Monoclinic ScGaS2Se from first principles

The formula and the starting structure were drawn at random, so another structure may well be more stable.

The geometry is from PBEsol (VASP, 450 eV cutoff) under symmetry constraints. Values from the machine-learned potential PET-OMat-S follow a separate relaxation.

Computing times, on virtual CPUs of a shared server
Method | k-points | One run
PBEsol (VASP) | 11×12×5 | 4 min on 2 CPUs
r2SCAN+rVV10 (VASP) | 11×12×5 | 13 min on 2 CPUs
PET-OMat-S | n/a | under 1 s on 1 CPU
One run is the wall time to compute the 5-atom cell from scratch, at fixed geometry with those k-points, plus any analysis of its bands, orbitals and charges, which differs between methods.

A machine-learned potential finds that this structure, once disturbed, distorts and gains at least 194 meV per atom. The density of states is a broadened average over interpolated bands, and can be 20% or more from the value at the Fermi level itself. The orbitals' densities at the program's own Fermi level add up to more than the PBEsol density of states. Two such values in three are over 10% too low, and some by half. The formation energy's elemental references include the S8 molecule.

{"space_group": "P2/m (No. 10)", "abc_angstrom": [3.92, 3.501, 7.967], "angles": [90, 99.07, 90], "sites": [["S", "2n", 0.357, 0.5, 0.1747], ["Sc", "1h", 0.5, 0.5, 0.5], ["Ga", "1d", 0.5, 0, 0], ["Se", "1c", 0, 0, 0.5]]}

At 0 K, local-orbital PBEsol in the program SIESTA finds no imaginary vibration at the zone centre, though PET-OMat-S finds almost no stiffness against one strain.

Method | Formation energy (eV/atom) | Volume per atom (Å³) | Density of states at E_F (states/eV per atom) | Highest phonon at Γ (cm⁻¹)
PBEsol | −0.973 | 21.59 | 0.10 | n/a
PET-OMat-S | −0.947 | 22.72 | n/a | 355

It has no band gap in PBEsol, and the states at the Fermi level are mainly S p, Se p and Sc d.